Relaxed point defects in LaNb7O19 (P-6c2)

Each is one defect in a periodic cell, named by the atoms that it adds and removes. Nearby atoms may have rearranged, and its site needn't be the most stable one. Unless it was free, the lattice is the bulk crystal's, which may come from another functional.

W in place of one Nb atom (La6Nb41O114W, charge +1), loosely relaxed in r2SCAN:
162
Lattice="9.3806 5.4159 0 0 10.8318 0 0 0 20.0059" pbc="T T T"
La 3.122 5.416 0
La 9.378 5.417 -0.001
Nb 3.126 9.026 0.001
W 9.379 9.025 0.003
La 6.256 10.832 0
O 1.548 3.807 1.102
O 5.241 4.906 1.13
O 2.507 7.508 1.135
O 8.773 7.586 1.1
O 4.751 9.248 1.136
O 2.12 10.322 1.137
O 8.434 10.272 1.102
O 5.636 12.919 1.128
O 7.881 14.668 1.129
O 3.114 5.407 2.57
O 9.379 5.431 2.57
O 6.267 10.825 2.57
O 7.036 5.875 3.049
O 1.564 1.815 3.058
O 3.892 3.137 3.053
Nb 1.998 3.777 3.146
Nb 5.132 5.274 3.115
O 0.774 5.867 3.056
Nb 2.255 7.227 3.119
O 4.694 7.218 3.065
O 0.768 8.561 3.067
O 7.033 8.553 3.058
Nb 5.129 9.174 3.119
Nb 2.011 10.695 3.119
Nb 8.251 10.686 3.142
O 3.912 11.288 3.063
Nb 5.389 12.641 3.115
O 7.826 12.635 3.052
Nb 8.253 14.599 3.115
Nb 8.527 7.219 3.15
O 0 3.61 3.388
O 3.128 9.025 3.4
O 6.254 14.441 3.392
O 2.109 4.131 4.993
O 4.741 5.171 4.988
O 2.521 6.923 4.991
O 8.772 6.938 4.995
O 5.249 9.557 4.991
O 1.615 10.602 4.992
O 7.884 10.596 4.992
O 5.661 12.345 4.988
O 8.364 14.98 4.989
O 0 3.61 6.582
O 6.254 3.61 6.584
O 3.127 9.026 6.577
O 1.569 1.807 6.929
O 3.892 3.136 6.917
Nb 1.999 3.758 6.893
Nb 5.132 5.277 6.868
O 0.781 5.872 6.928
O 7.033 5.879 6.915
Nb 2.265 7.227 6.871
O 4.697 7.225 6.915
Nb 8.507 7.232 6.895
O 0.77 8.555 6.919
O 7.023 8.557 6.931
Nb 5.122 9.186 6.872
Nb 2.004 10.689 6.872
Nb 8.267 10.696 6.891
O 3.907 11.288 6.915
Nb 5.389 12.641 6.865
O 7.83 12.638 6.914
Nb 8.254 14.6 6.867
O 3.128 5.415 7.401
O 9.378 5.417 7.402
O 6.255 10.834 7.4
O 1.62 3.832 8.862
O 5.251 4.906 8.854
O 2.516 7.513 8.856
O 8.762 7.512 8.863
O 4.742 9.255 8.856
O 2.122 10.318 8.857
O 8.38 10.323 8.861
O 5.638 12.929 8.853
O 7.872 14.668 8.853
Nb -0.001 3.614 10.009
Nb 6.253 3.61 9.999
La 3.136 5.425 10.003
Nb 3.125 9.027 10.005
La 6.241 10.838 10.002
La 9.38 16.234 10.003
O 0.619 2.095 11.142
O 4.633 3.835 11.147
O 1 4.903 11.142
O 7.259 4.896 11.147
O 1.503 9.246 11.15
O 7.755 9.242 11.142
O 4.129 10.315 11.15
O 6.864 12.928 11.148
O 3.74 7.513 11.151
O 3.124 5.415 12.604
O 0 10.831 12.603
O 6.253 10.828 12.604
Nb 0.873 1.803 13.116
O 2.345 3.155 13.078
Nb 4.255 3.749 13.132
Nb 1.124 5.261 13.122
Nb 7.382 5.254 13.133
O 5.483 5.885 13.085
O 1.55 7.217 13.09
Nb 3.993 7.215 13.136
O 7.808 7.218 13.076
O 5.476 8.566 13.09
Nb 1.124 9.164 13.136
Nb 7.378 9.156 13.117
Nb 4.257 10.673 13.138
O 2.357 11.307 13.087
O 8.61 11.3 13.076
O 4.68 12.635 13.087
Nb 7.119 12.633 13.131
O 8.599 13.984 13.087
O 0 3.609 13.418
O 3.127 9.026 13.419
O 6.254 14.441 13.425
O 0.603 1.525 15.012
O 4.133 4.132 15.012
O 1.505 5.18 15.014
O 7.774 5.186 15.012
O 3.715 6.931 15.015
O 7.273 9.538 15.013
O 1.018 9.555 15.015
O 4.648 10.588 15.016
O 6.855 12.341 15.012
O 0 3.611 16.613
O 6.254 3.612 16.604
O 3.127 9.027 16.611
Nb 0.86 1.799 16.863
O 2.339 3.153 16.948
Nb 4.251 3.743 16.884
Nb 1.134 5.254 16.867
Nb 7.378 5.263 16.884
O 5.477 5.885 16.937
Nb 3.993 7.216 16.889
O 7.808 7.227 16.949
Nb 1.125 9.167 16.888
Nb 7.38 9.173 16.865
Nb 4.257 10.674 16.888
O 8.615 11.298 16.948
O 4.687 12.631 16.94
Nb 7.126 12.636 16.884
O 8.6 13.993 16.937
O 1.55 7.217 16.956
O 5.476 8.571 16.954
O 2.356 11.308 16.951
O 0.001 0.015 17.434
O 3.113 5.41 17.434
O 6.265 10.823 17.435
O 0.603 2.17 18.9
O 4.628 3.835 18.868
O 0.946 4.855 18.901
O 7.258 4.906 18.869
O 3.744 7.505 18.874
O 7.829 9.225 18.9
O 1.499 9.255 18.874
O 4.137 10.322 18.876
O 6.873 12.925 18.868
Nb 6.254 3.611 20.003
